Relaxed surfaces of InCuF6 (R-3)

Miller indices refer to the conventional cell with roughly a = 5.1 Å, c = 13.9 Å. A slab's termination, or an adsorbate's site, needn't be the most stable one. Unless it was free, the lattice is the bulk crystal's, which may come from another functional.

A (11-26) slab (14 Cu, 84 F and 14 In atoms), relaxed in r2SCAN+rVV10:
112
Lattice="8.7073 0 0 -2.9024 13.5951 0 0 0 25.1639" pbc="T T F"
F 0.819 0.847 6.909
F 2.19 4.571 6.858
F 3.722 7.646 6.909
F 5.092 11.368 6.858
F 5.317 5.333 7.521
F -0.489 12.13 7.521
F 5.662 2.283 7.673
F -0.143 9.08 7.673
F 2.839 2.085 7.878
In 3.263 5.791 7.906
F 5.742 8.883 7.878
In -2.542 12.588 7.906
Cu 1.073 2.272 7.973
F 8.09 2.447 8.01
Cu 3.976 9.071 7.973
F 2.286 9.246 8.01
F 1.667 6.578 9.038
F 7.156 6.689 9.032
F 4.569 13.376 9.038
F 1.351 13.487 9.032
In 4.493 1.995 9.198
F 1.248 3.572 9.22
In -1.311 8.792 9.199
F 4.151 10.37 9.22
Cu 5.798 5.464 9.344
F 4.444 6.791 9.333
Cu -0.007 12.262 9.344
F -1.361 13.589 9.333
F 4.28 4.198 9.467
F -1.525 10.996 9.467
F 7.032 4.079 9.575
F 1.227 10.876 9.576
F 5.992 1.589 10.595
F 0.187 8.387 10.595
F -0.116 1.633 10.652
F 3.089 1.838 10.735
F 2.787 8.43 10.652
F 5.992 8.635 10.735
Cu 7.301 0.274 10.859
In -0.094 3.698 10.882
Cu 1.496 7.072 10.859
In 2.809 10.496 10.882
F 0.186 5.739 11.103
F 3.088 12.537 11.103
F 5.889 5.679 11.206
F 2.816 5.776 11.198
F 0.084 12.477 11.206
F 5.718 12.574 11.198
F 1.532 3.421 12.172
F 4.435 10.219 12.172
F 4.22 3.512 12.377
F -1.585 10.31 12.377
F 7.281 3.651 12.464
F 1.476 10.449 12.464
Cu 2.902 2.178 12.582
In 4.354 5.577 12.582
Cu 5.805 8.976 12.582
In -1.451 12.374 12.582
F 7.231 0.705 12.7
F 1.427 7.503 12.7
F 1.585 0.844 12.787
F 4.488 7.642 12.787
F 4.273 0.935 12.992
F -1.532 7.733 12.992
F 5.892 5.378 13.966
F 2.818 5.474 13.958
F 0.087 12.175 13.966
F 5.721 12.272 13.958
F -0.185 5.414 14.061
F 2.717 12.212 14.061
In 5.899 0.658 14.282
Cu 7.211 4.082 14.305
In 0.094 7.456 14.282
Cu 1.406 10.88 14.305
F 2.716 2.518 14.429
F 5.618 9.316 14.429
F 5.921 2.723 14.512
F 0.115 9.521 14.512
F -0.187 2.767 14.569
F 2.715 9.565 14.569
F 7.48 0.277 15.589
F 1.675 7.075 15.588
F 1.525 0.158 15.697
F 4.428 6.956 15.697
F 4.264 4.363 15.831
Cu 2.909 5.689 15.82
F -1.542 11.16 15.831
Cu 5.811 12.487 15.82
F 4.557 0.784 15.944
F -1.249 7.581 15.944
In 1.312 2.361 15.965
In 4.214 9.159 15.965
F 1.551 4.465 16.132
F 7.041 4.576 16.126
F 4.453 11.262 16.132
F 1.235 11.373 16.126
F 6.422 1.909 17.154
Cu 4.732 2.084 17.191
F 0.616 8.706 17.154
Cu -1.074 8.881 17.191
F 2.966 2.271 17.286
In 5.444 5.363 17.258
F 5.868 9.068 17.286
In -0.361 12.16 17.258
F 0.143 2.073 17.491
F 3.045 8.871 17.491
F 3.391 5.821 17.643
F -2.414 12.619 17.643
F 4.986 3.509 18.254
F 6.518 6.583 18.306
F -0.819 10.305 18.255
F 0.712 13.38 18.306

A (01-12) slab (6 Cu, 36 F and 6 In atoms), relaxed in r2SCAN+rVV10:
48
Lattice="5.0272 0 0 0 10.8367 0 0 0 25.1517" pbc="T T F"
F 4.36 4.736 7.207
F 4.36 10.154 7.207
F 0.969 1.132 8.323
F 0.969 6.55 8.323
F 1.601 3.947 8.368
F 1.601 9.365 8.368
Cu 0.049 4.945 8.838
Cu 0.049 10.364 8.838
In 2.499 2.265 9.084
In 2.499 7.683 9.084
F 3.559 0.551 9.377
F 4.237 3.315 9.397
F 3.559 5.969 9.377
F 4.237 8.733 9.397
F 0.74 5.205 10.657
F 0.74 10.624 10.657
F 1.647 2.5 10.933
F 1.647 7.918 10.933
F 3.983 1.714 11.942
F 3.983 7.132 11.942
F 3.349 4.296 11.994
F 3.349 9.714 11.994
In 0 0 12.576
Cu 2.514 2.709 12.576
In 0 5.418 12.576
Cu 2.514 8.128 12.576
F 1.678 1.123 13.157
F 1.044 3.705 13.21
F 1.678 6.541 13.157
F 1.044 9.123 13.21
F 3.38 2.918 14.219
F 3.38 8.337 14.219
F 4.287 0.213 14.494
F 4.287 5.631 14.494
F 0.791 2.104 15.755
F 1.468 4.867 15.775
F 0.791 7.522 15.755
F 1.468 10.286 15.775
In 2.528 3.154 16.068
In 2.528 8.572 16.068
Cu 4.978 0.473 16.313
Cu 4.978 5.891 16.313
F 3.426 1.472 16.784
F 4.058 4.286 16.829
F 3.426 6.89 16.784
F 4.058 9.705 16.829
F 0.667 0.683 17.945
F 0.667 6.101 17.945

A (11-20) slab (10 Cu, 60 F and 10 In atoms), relaxed in r2SCAN+rVV10:
80
Lattice="8.7073 0 0 -2.9024 9.1508 0 0 0 26.3738" pbc="T T F"
F 0.838 0.187 6.569
F 3.731 4.749 6.563
F 4.553 1.493 7.449
F -1.25 6.072 7.445
F 7.08 1.311 7.555
F 1.276 5.889 7.554
In 8.634 0.027 8.251
Cu 5.775 2.353 8.296
In 2.827 4.6 8.25
Cu -0.029 6.93 8.295
F 7.08 3.391 9.006
F 4.511 3.469 8.972
F -1.293 8.043 8.973
F 1.275 7.967 9.007
F 1.511 3.265 9.078
F 4.416 7.842 9.077
F 5.831 1.072 9.907
F 0.146 1.18 9.929
F 0.026 5.647 9.904
F 3.05 5.756 9.926
F 2.834 1.196 10
F 5.737 5.772 9.999
Cu 1.472 2.268 10.712
Cu 4.375 6.843 10.711
In -1.433 4.559 10.755
In 1.469 9.135 10.756
F 0.099 3.306 11.449
F 3.001 7.881 11.447
F 2.76 3.403 11.467
F 5.663 7.977 11.468
F 5.833 3.355 11.637
F 0.028 7.931 11.637
F 1.434 1.191 12.249
F 4.336 5.767 12.248
F 4.458 1.193 12.462
F 7.147 1.168 12.476
F 1.342 5.743 12.476
F -1.346 5.768 12.462
In 0 0 13.187
Cu 5.805 2.288 13.187
In 2.902 4.576 13.187
Cu 0 6.863 13.187
F 4.463 3.408 13.897
F 7.151 3.383 13.911
F -1.342 7.983 13.898
F 1.346 7.958 13.912
F 1.468 3.384 14.125
F 4.371 7.959 14.126
F 5.777 1.22 14.736
F -0.028 5.795 14.736
F 0.142 1.173 14.906
F 2.804 1.269 14.925
F 3.044 5.749 14.906
F 5.706 5.845 14.927
In 4.335 0.016 15.618
In 7.238 4.592 15.618
Cu 1.431 2.308 15.662
Cu 4.333 6.883 15.663
F 0.069 3.379 16.374
F 2.756 3.395 16.445
F 2.971 7.955 16.375
F 5.658 7.97 16.448
F 5.779 3.503 16.467
F -0.026 8.079 16.469
F 1.392 1.31 17.296
F 4.291 5.885 17.297
F 7.099 1.107 17.401
F 4.53 1.184 17.368
F 1.293 5.683 17.401
F -1.275 5.759 17.367
Cu 5.835 2.222 18.077
In 2.976 4.548 18.123
Cu 0.029 6.796 18.079
In -2.827 9.126 18.123
F 4.53 3.264 18.819
F -1.276 7.838 18.82
F 7.057 3.082 18.925
F 1.25 7.654 18.929
F 2.064 4.388 19.805
F 4.976 8.978 19.811

A (01-15) slab (10 Cu, 60 F and 10 In atoms), relaxed in r2SCAN+rVV10 with the first 28 atoms held:
80
Lattice="5.0272 0 0 0 17.1564 0 0 0 25.5103" pbc="T T F"
F 1.686 8.148 10.9
F 4.199 16.727 10.9
Cu 0 1.235 11.137
Cu 2.514 9.813 11.137
F 0.828 2.9 11.374
F 3.341 11.478 11.374
F 4.331 6.698 11.814
F 1.817 15.277 11.814
F 3.503 1.88 12.017
F 0.99 10.458 12.017
In 2.514 3.683 12.298
In 0 12.261 12.298
F 1.524 5.486 12.579
F 4.037 14.064 12.579
F 0.696 0.667 12.782
F 3.21 9.245 12.782
F 4.199 4.466 13.222
F 1.686 13.044 13.222
Cu 0 6.13 13.459
Cu 2.514 14.709 13.459
F 0.828 7.795 13.696
F 3.341 16.373 13.696
F 1.817 3.016 14.136
F 4.331 11.594 14.136
F 3.503 6.775 14.339
F 0.99 15.353 14.339
In 0 0 14.62
In 2.514 8.578 14.62
F 0.372 1.689 6.351
F 2.887 10.267 6.352
F 1.445 4.705 7.414
F 3.959 13.283 7.414
In 0.374 2.875 7.864
F 3.936 4.283 7.894
In 2.888 11.453 7.865
F 1.422 12.861 7.894
F 0.684 7.96 8.163
F 3.198 16.538 8.163
Cu 2.512 4.823 8.961
F 3.256 6.557 9.013
Cu 5.026 13.401 8.961
F 0.743 15.135 9.013
F 2.013 2.992 9.095
F 4.527 11.57 9.095
F 4.456 1.848 9.442
F 1.943 10.426 9.442
F 0.971 5.425 9.87
In 5.021 7.303 9.921
F 3.485 14.003 9.87
In 2.508 15.882 9.921
F 1.531 0.548 10.288
F 4.044 9.126 10.289
F 3.396 4.488 10.601
F 0.883 13.066 10.601
F 4.086 1.846 14.841
F 1.573 10.424 14.841
F 0.678 5.486 15.162
F 3.191 14.064 15.162
F 3.147 4.415 15.641
F 0.633 12.993 15.641
F 1.682 0.882 15.652
F 4.196 9.46 15.652
Cu 2.609 2.569 15.755
Cu 0.095 11.148 15.755
F 1.781 7.812 16.491
F 4.295 16.389 16.491
In 4.803 4.585 16.831
F 4.092 6.863 16.81
In 2.289 13.164 16.831
F 1.579 15.441 16.811
F 1.263 3.193 16.9
F 3.777 11.772 16.9
F 3.775 2.647 17.245
F 1.262 11.226 17.245
Cu 2.511 6.444 17.422
Cu 5.024 15.022 17.422
F 0.972 5.802 18.086
F 3.486 14.38 18.086
F 3.35 5.129 18.323
F 0.837 13.708 18.323

A (10-14) slab (8 Cu, 48 F and 8 In atoms), relaxed in r2SCAN+rVV10:
64
Lattice="5.0272 0 0 0 14.7826 0 0 0 24.5188" pbc="T T F"
F 3.7 3.246 6.789
F 3.7 10.636 6.789
F 1.217 7.185 7.329
F 1.217 14.576 7.329
F 1.848 4.908 8.205
F 1.848 12.3 8.205
F 3.239 0.874 8.263
In 2.565 2.897 8.306
Cu 2.515 6.605 8.3
F 3.239 8.266 8.263
In 2.564 10.288 8.306
Cu 2.515 13.996 8.3
F 3.999 5.962 9.132
F 3.999 13.353 9.132
F 0.777 2.369 9.154
F 0.777 9.761 9.154
F 3.501 3.305 10.091
F 1.63 7.003 10.095
F 3.501 10.696 10.091
F 1.63 14.394 10.095
Cu 0.033 2.643 10.911
F 0.723 4.388 10.888
Cu 0.033 10.034 10.911
F 0.723 11.779 10.888
F 4.284 0.925 10.951
In 4.976 6.341 10.978
F 4.284 8.317 10.951
In 4.976 13.732 10.978
F 1.608 2.005 11.688
F 1.608 9.396 11.688
F 3.268 5.636 11.931
F 3.268 13.027 11.931
F 4.273 2.964 12.588
F 4.273 10.355 12.588
F 0.905 6.595 12.831
F 0.905 13.986 12.831
In 2.565 2.259 13.541
In 2.565 9.65 13.541
F 3.256 0.283 13.568
F 1.791 4.211 13.63
Cu 2.48 5.956 13.608
F 3.256 7.674 13.568
F 1.791 11.603 13.63
Cu 2.48 13.348 13.608
F 0.884 1.597 14.424
F 4.04 5.295 14.428
F 0.884 8.988 14.424
F 4.04 12.686 14.428
F 3.542 2.638 15.387
F 1.737 6.23 15.364
F 3.542 10.029 15.387
F 1.737 13.621 15.364
Cu 5.026 1.995 16.219
In 4.976 5.703 16.213
Cu 5.026 9.386 16.219
In 4.976 13.094 16.213
F 4.301 0.334 16.255
F 0.666 3.691 16.314
F 4.302 7.725 16.256
F 0.666 11.082 16.314
F 1.296 1.415 17.19
F 1.296 8.806 17.19
F 3.841 5.354 17.729
F 3.841 12.745 17.73

A (0001) slab (8 Cu, 48 F and 8 In atoms, net moment 4 μB), relaxed in r2SCAN+rVV10:
64
Lattice="5.0272 0 0 0 8.7073 0 0 0 32.6416" pbc="T T F"
F 4.493 6.914 7.956
F 1.758 7.653 7.95
F 3.757 0.635 8.242
F 1.092 1.356 8.24
Cu 0.28 8.474 8.155
F 1.086 4.363 8.308
F 3.568 3.59 8.769
In 4.811 5.307 9.418
In 2.664 1.923 9.55
F 1.958 0.112 10.49
F 1.513 6.093 10.454
F 3.948 6.961 10.457
F 4.309 1.651 10.789
F 1.5 3.059 10.819
F 4.187 4.316 11.117
Cu 2.453 7.291 11.569
Cu 0.012 2.911 11.982
F 0.916 7.42 12.647
F 3.361 8.518 12.711
F 3.046 5.937 12.783
F 0.819 1.532 12.929
F 3.498 2.861 13.052
F 0.774 4.226 13.063
In 4.996 8.666 13.998
In 2.549 4.407 14.105
F 1.691 0.107 15.189
F 4.044 1.342 15.223
F 1.789 2.814 15.243
F 4.303 7.145 15.218
F 4.234 4.525 15.285
F 1.56 5.815 15.275
Cu 2.491 1.416 16.28
Cu 0.023 5.84 16.362
F 3.238 0.111 17.424
F 0.954 1.441 17.367
F 3.307 2.731 17.357
F 0.725 4.442 17.398
F 3.497 5.914 17.418
F 0.823 7.149 17.452
In 4.992 2.849 18.537
In 2.545 7.297 18.644
F 1.74 3.03 19.579
F 4.042 4.396 19.59
F 1.695 5.724 19.713
F 4.495 1.319 19.859
F 4.18 7.445 19.931
F 1.598 8.544 19.994
Cu 2.501 4.345 20.659
Cu 0.061 8.672 21.072
F 3.353 2.941 21.524
F 1.014 4.198 21.823
F 3.232 5.605 21.852
F 3.593 0.295 22.185
F 1.001 1.164 22.188
F 0.555 7.144 22.152
In 4.877 5.333 23.091
In 2.73 1.95 23.223
F 3.973 3.667 23.872
F 1.428 2.894 24.334
F 1.422 5.9 24.402
F 3.784 6.621 24.399
Cu 2.233 7.49 24.486
F 3.048 0.342 24.686
F 0.756 8.31 24.691

A (02-21) slab (12 Cu, 72 F and 12 In atoms), relaxed in r2SCAN+rVV10:
96
Lattice="9.6001 0 0 2.6325 9.7036 0 0 0 27.2808" pbc="T T F"
F 6.741 8.105 6.546
F 3.629 1.415 7.147
F 8.076 0.463 7.719
F 1.204 3.925 7.763
In 6.82 9.292 8.049
F 1.387 1.073 8.16
F 2.836 8.353 8.263
Cu 2.629 2.341 8.367
F 2.702 5.915 8.507
F 3.883 3.487 8.571
Cu 3.896 7.122 8.904
F 8.631 8.995 8.946
F 5.207 8.307 9.017
In 9.247 0.531 9.285
F 9.963 6.749 9.338
F 8.808 2.588 9.357
In 10.713 4.823 9.549
F 3.881 0.824 9.704
F 4.85 5.909 9.74
F 6.879 4.617 9.787
F 1.88 2.859 9.947
F 7.555 7.061 10.292
F 6.431 2.001 10.391
Cu 9.155 8.015 10.473
F 10.702 9.071 10.573
Cu 7.755 3.305 10.734
F 1.041 0.195 10.812
F 9.189 4.534 10.949
F 2.362 5.396 11.122
F 4.1 3.342 11.43
In 6.198 5.963 11.445
In 4.792 1.392 11.519
F 5.4 7.941 11.553
F 8.231 9.189 11.604
F 8.615 2.077 11.885
F 9.758 7.031 11.955
F 6.803 4.058 12.155
F 2.918 7.941 12.419
F 3.094 0.733 12.476
F 1.62 3.224 12.499
Cu 4.337 9.166 12.482
Cu 3.064 4.431 12.579
F 4.526 5.596 12.66
F 7.257 6.523 13.186
F 5.847 1.774 13.26
F 0.638 0.636 13.497
In 9.599 2.61 13.64
In 10.915 7.462 13.638
F 10.188 9.411 13.554
F 2.04 5.514 13.723
F 8.96 4.584 13.781
F 3.751 3.448 14.018
F 4.972 8.401 14.091
F 7.702 9.329 14.616
Cu 6.533 0.79 14.698
F 7.978 1.996 14.779
F 6.504 4.488 14.802
Cu 7.893 5.758 14.796
F 9.312 6.984 14.857
F 2.792 1.163 15.124
F 2.471 7.893 15.321
F 0.983 3.144 15.393
F 3.998 5.735 15.671
F 6.831 6.984 15.726
F 5.497 1.879 15.847
In 4.805 3.829 15.759
In 6.03 8.961 15.832
F 9.865 9.527 16.155
F 0.406 0.689 16.33
Cu 1.842 1.916 16.545
F 8.555 5.027 16.467
F 11.126 5.853 16.703
Cu 3.073 6.909 16.803
F 3.169 3.218 16.887
F 4.672 7.863 16.983
F 7.716 2.361 17.331
F 2.716 0.603 17.491
F 7.377 9.015 17.538
F 5.714 4.396 17.575
In 8.482 0.396 17.729
F 0.791 2.637 17.921
F 2.264 8.174 17.938
In 9.95 4.692 17.995
F 3.597 5.928 18.329
F 7.017 6.618 18.265
Cu 8.33 7.802 18.375
F 5.717 1.729 18.711
F 9.526 9.008 18.77
Cu 6.968 2.878 18.913
F 9.389 6.571 19.018
F 8.209 4.148 19.118
In 5.405 5.63 19.23
F 8.395 1.293 19.515
F 1.521 4.759 19.561
F 5.968 3.804 20.132
F 5.478 6.814 20.736

A (2-1-13) slab (10 Cu, 60 F and 10 In atoms), relaxed in r2SCAN+rVV10 with the first 30 atoms held:
80
Lattice="8.7073 0 0 -2.9024 10.4408 0 0 0 25.4205" pbc="T T F"
F 5.729 0.317 11.319
F 4.278 5.538 11.319
F 0.169 0.239 11.461
F -1.282 5.46 11.461
F 2.809 0.176 11.576
F 4.447 2.624 11.641
In 2.902 4.01 11.609
F 1.358 5.396 11.576
F 2.996 7.844 11.641
In 1.451 9.231 11.609
F 7.087 2.56 11.757
F 5.635 7.781 11.757
F 1.527 2.482 11.899
F 0.076 7.703 11.899
Cu 1.451 0.795 12.71
Cu 0 6.015 12.71
F -0.076 4.328 13.522
F -1.527 9.548 13.522
F 3.072 4.25 13.664
F 1.621 9.47 13.664
F 0.094 1.413 13.844
In 7.256 2.8 13.812
F 5.711 4.186 13.779
F -1.358 6.634 13.844
In 5.805 8.02 13.812
F 4.26 9.407 13.779
F 2.733 1.35 13.96
F 1.282 6.57 13.96
F 5.881 1.272 14.102
F 4.43 6.493 14.102
F 0.284 9.3 7.043
F 0.258 3.009 7.208
F 1.314 7.017 7.309
F 2.662 2.359 7.397
F 0.891 0.197 7.588
F -1.196 6.198 7.575
Cu 0.065 7.831 8.165
In 2.971 0.439 8.355
Cu 1.472 3.297 8.364
F 4.575 1.536 9.111
F -1.211 8.86 9.149
F 3.009 6.662 9.316
F 7.231 1.348 9.36
F 0.254 4.002 9.439
In -1.429 5.331 9.392
F 5.662 6.601 9.355
In 5.819 10.335 9.424
F 2.773 3.749 9.508
F 1.189 9.433 9.516
F 1.621 1.317 9.64
F 6.02 3.688 9.605
F 0.201 6.719 9.572
F 4.405 8.908 9.578
Cu 5.828 2.004 10.473
Cu 4.291 7.193 10.461
Cu 2.879 10.026 14.947
Cu 4.416 4.837 14.96
F 1.282 0.273 15.78
F 4.302 3.122 15.843
F -0.201 5.311 15.849
F 2.687 8.343 15.816
F 7.519 2.597 15.904
F 5.934 8.282 15.912
In 2.888 1.695 15.997
In 1.429 6.699 16.028
F -0.254 8.028 15.982
F 4.379 0.242 16.061
F 3.045 5.429 16.065
F 5.699 5.368 16.105
F 7.034 0.053 16.31
F 1.211 3.17 16.272
In -0.068 1.151 17.066
Cu -1.472 8.733 17.056
Cu -0.065 4.199 17.255
F 2.011 1.393 17.832
F 1.196 5.832 17.846
F -2.662 9.671 18.024
F -1.314 5.014 18.112
F -0.258 9.021 18.213
F -0.284 2.73 18.377

A (01-15) slab (10 Cu, 60 F and 10 In atoms), relaxed in r2SCAN+rVV10 with the first 30 atoms held:
80
Lattice="5.0272 0 0 0 17.1564 0 0 0 25.9507" pbc="T T F"
F 0.828 0.43 10.89
F 3.341 9.008 10.89
F 4.331 4.229 11.331
F 1.817 12.807 11.331
F 0.99 7.988 11.533
F 3.503 16.566 11.533
In 2.514 1.213 11.814
In 0 9.791 11.814
F 1.524 3.016 12.095
F 4.037 11.594 12.095
F 3.21 6.775 12.298
F 0.696 15.354 12.298
F 4.199 1.996 12.738
F 1.686 10.574 12.738
Cu 0 3.661 12.975
Cu 2.514 12.239 12.975
F 0.828 5.325 13.212
F 3.341 13.904 13.212
F 1.817 0.546 13.653
F 4.331 9.124 13.653
F 3.503 4.305 13.855
F 0.99 12.884 13.855
In 2.514 6.108 14.136
In 0 14.687 14.136
F 1.524 7.911 14.417
F 4.037 16.49 14.417
F 0.696 3.093 14.62
F 3.21 11.671 14.62
F 4.199 6.891 15.061
F 1.686 15.47 15.061
F 3.766 2.085 7.295
F 1.204 10.781 7.304
F 1.319 1.622 7.393
Cu 2.338 3.194 7.699
F 1.028 4.52 7.702
F 3.191 13.763 7.675
F 4.148 9.649 7.837
Cu 4.935 11.063 8.388
F 3.476 4.428 8.456
In 4.909 1.298 8.81
F 0.592 12.69 8.765
F 1.723 7.651 9.014
F 4.433 16.489 8.981
F 3.471 11.468 9.372
In 2.492 13.37 9.446
In 0.112 5.008 9.538
F 0.766 2.928 9.638
F 4.118 6.759 9.77
F 1.52 15.226 9.791
F 3.195 1.715 9.917
F 0.783 10.38 9.979
F 1.809 5.562 10.517
F 4.152 14.2 10.493
Cu 2.513 7.336 10.608
Cu 5.008 15.814 10.672
Cu 0.019 8.663 15.279
Cu 2.514 17.141 15.343
F 3.218 1.759 15.434
F 0.876 10.277 15.458
F 1.833 5.606 16.034
F 4.244 14.097 15.972
F 0.909 0.562 16.181
F 3.507 9.252 16.16
F 4.261 4.393 16.312
In 4.915 2.313 16.413
In 2.535 11.108 16.504
F 1.557 13.009 16.579
F 3.304 16.827 16.937
F 0.594 7.989 16.97
In 0.118 6.023 17.141
F 4.435 11.788 17.185
F 1.552 2.893 17.495
Cu 0.092 13.415 17.562
F 0.879 14.828 18.114
F 3.999 2.801 18.248
Cu 2.689 4.128 18.252
F 1.836 10.714 18.276
F 3.709 5.699 18.558
F 3.823 13.696 18.647
F 1.262 5.236 18.655

A (01-15) slab (10 Cu, 60 F and 10 In atoms, net moment 0.5 μB), relaxed in r2SCAN+rVV10 with the first 30 atoms held:
80
Lattice="5.0272 0 0 0 17.1564 0 0 0 25.9507" pbc="T T F"
F 0.828 0.43 10.89
F 3.341 9.008 10.89
F 4.331 4.229 11.331
F 1.817 12.807 11.331
F 0.99 7.988 11.533
F 3.503 16.566 11.533
In 2.514 1.213 11.814
In 0 9.791 11.814
F 1.524 3.016 12.095
F 4.037 11.594 12.095
F 3.21 6.775 12.298
F 0.696 15.354 12.298
F 4.199 1.996 12.738
F 1.686 10.574 12.738
Cu 0 3.661 12.975
Cu 2.514 12.239 12.975
F 0.828 5.325 13.212
F 3.341 13.904 13.212
F 1.817 0.546 13.653
F 4.331 9.124 13.653
F 3.503 4.305 13.855
F 0.99 12.884 13.855
In 2.514 6.108 14.136
In 0 14.687 14.136
F 1.524 7.911 14.417
F 4.037 16.49 14.417
F 0.696 3.093 14.62
F 3.21 11.671 14.62
F 4.199 6.891 15.061
F 1.686 15.47 15.061
F 3.789 2.121 7.298
F 1.215 10.771 7.308
F 1.351 1.55 7.424
Cu 2.312 3.179 7.728
F 0.988 4.516 7.685
F 3.191 13.786 7.678
F 4.162 9.638 7.855
Cu 4.944 11.062 8.387
F 3.421 4.423 8.538
F 0.597 12.695 8.748
In 4.903 1.286 8.803
F 1.733 7.671 9.014
F 4.42 16.479 8.986
F 3.474 11.476 9.362
In 2.491 13.371 9.447
In 0.103 5.002 9.531
F 0.786 2.922 9.619
F 4.123 6.765 9.772
F 1.518 15.226 9.791
F 3.202 1.718 9.919
F 0.789 10.405 9.994
F 1.79 5.576 10.519
F 4.152 14.196 10.495
Cu 2.515 7.337 10.61
Cu 5.007 15.812 10.672
Cu 0.02 8.666 15.278
Cu 2.512 17.14 15.341
F 3.237 1.745 15.431
F 0.875 10.282 15.455
F 1.825 5.603 16.031
F 4.238 14.073 15.957
F 0.905 0.556 16.179
F 3.509 9.251 16.159
F 4.241 4.399 16.332
In 4.924 2.319 16.42
In 2.536 11.106 16.504
F 1.553 13.001 16.588
F 3.295 16.806 16.937
F 0.607 7.999 16.965
In 0.124 6.036 17.148
F 4.43 11.783 17.203
F 1.606 2.898 17.413
Cu 0.084 13.415 17.564
F 0.865 14.839 18.096
Cu 2.715 4.142 18.223
F 4.039 2.805 18.266
F 1.837 10.692 18.273
F 3.676 5.771 18.527
F 3.812 13.706 18.642
F 1.238 5.2 18.653

A (01-12) slab (10 Cu, 60 F and 10 In atoms), relaxed in r2SCAN+rVV10 with the first 28 atoms held:
80
Lattice="5.0272 0 0 0 10.8367 0 0 0 32.5044" pbc="T T F"
F 1.686 1.104 13.075
F 0.99 3.669 13.095
F 1.686 6.522 13.075
F 0.99 9.087 13.095
F 3.21 2.901 14.305
F 3.21 8.319 14.305
F 4.331 0.185 14.523
F 4.331 5.604 14.523
F 1.524 4.836 15.733
F 1.524 10.254 15.733
F 0.828 1.983 15.753
F 0.828 7.401 15.753
Cu 0 0.377 16.252
In 2.514 3.086 16.252
Cu 0 5.795 16.252
In 2.514 8.505 16.252
F 3.503 1.337 16.771
F 4.199 4.19 16.752
F 3.503 6.755 16.771
F 4.199 9.608 16.752
F 0.696 0.569 17.982
F 0.696 5.987 17.982
F 1.817 3.272 18.199
F 1.817 8.69 18.199
F 4.037 2.504 19.41
F 3.341 5.069 19.429
F 4.037 7.922 19.41
F 3.341 10.487 19.429
F 4.33 4.775 7.172
F 4.33 10.194 7.172
F 0.958 1.165 8.278
F 1.582 3.978 8.317
F 0.958 6.583 8.278
F 1.582 9.396 8.317
Cu 0.034 4.981 8.799
Cu 0.034 10.399 8.799
In 2.491 2.301 9.03
In 2.491 7.719 9.03
F 3.553 0.591 9.354
F 4.225 3.352 9.364
F 3.553 6.01 9.354
F 4.225 8.77 9.364
F 0.726 5.23 10.609
F 0.726 10.648 10.609
F 1.707 2.517 10.899
F 1.707 7.936 10.899
F 4.02 1.749 12.007
F 3.334 4.319 12.044
F 4.02 7.168 12.007
F 3.334 9.737 12.044
In 0.004 0.002 12.541
In 0.004 5.421 12.541
Cu 2.508 2.714 12.587
Cu 2.508 8.132 12.587
Cu 2.519 3.459 19.917
Cu 2.519 8.877 19.917
In 5.023 0.752 19.964
In 5.023 6.17 19.964
F 1.693 1.854 20.46
F 1.008 4.423 20.498
F 1.693 7.272 20.46
F 1.008 9.842 20.498
F 3.32 3.655 21.605
F 3.32 9.074 21.605
F 4.302 0.942 21.895
F 4.302 6.361 21.895
F 0.802 2.82 23.141
F 0.802 8.239 23.141
F 1.474 0.163 23.151
F 1.474 5.581 23.151
In 2.536 3.872 23.474
In 2.536 9.29 23.474
Cu 4.993 1.192 23.706
Cu 4.993 6.61 23.706
F 3.445 2.194 24.188
F 4.069 5.008 24.227
F 3.445 7.613 24.188
F 4.069 10.426 24.227
F 0.697 1.397 25.332
F 0.697 6.815 25.332
